Relaxed surfaces of Cs2MgTe2 (Ibam)

Miller indices refer to the conventional cell with roughly a = 7.9 Å, b = 15.3 Å, c = 7.1 Å. A slab's termination, or an adsorbate's site, needn't be the most stable one. Unless it was free, the lattice is the bulk crystal's, which may come from another functional.

A (010) slab (8 Cs, 4 Mg and 8 Te atoms), relaxed in r2SCAN+rVV10:
20
Lattice="7.2471 0 0 0 7.9811 0 0 0 28.5018" pbc="T T F"
Cs 3.624 1.423 8.212
Cs 0 6.558 8.212
Te 0 2.477 8.874
Te 3.624 5.504 8.874
Mg 1.812 3.991 10.423
Mg 5.435 3.991 10.423
Te 3.624 2.488 11.973
Te 0 5.493 11.973
Cs 0 1.342 12.671
Cs 3.624 6.639 12.671
Cs 3.624 2.648 15.831
Cs 0 5.333 15.831
Te 0 1.503 16.529
Te 3.624 6.479 16.529
Mg 1.812 0 18.079
Mg 5.435 0 18.079
Te 3.624 1.513 19.628
Te 0 6.468 19.628
Cs 0 2.568 20.29
Cs 3.624 5.414 20.29

A (110) slab (8 Cs, 4 Mg and 8 Te atoms), relaxed in r2SCAN+rVV10:
20
Lattice="7.2471 0 0 3.6235 8.6235 0 0 0 30.2446" pbc="T T F"
Cs 7.247 0.793 8.386
Te 3.624 0.688 9.541
Cs 7.247 5.444 10.325
Te 3.624 6.605 10.955
Mg 1.838 0.013 11.611
Mg 5.409 0.013 11.611
Te 7.247 2.087 12.177
Cs 3.624 3.257 12.809
Te 7.247 7.942 13.668
Cs 3.624 7.882 14.974
Cs 7.247 4.435 15.27
Te 3.624 4.374 16.577
Cs 3.624 0.436 17.436
Te 7.247 1.606 18.067
Mg 1.838 3.681 18.634
Mg 5.409 3.681 18.634
Te 7.247 5.712 19.29
Cs 3.624 6.873 19.92
Te 3.624 3.006 20.703
Cs 7.247 2.9 21.859
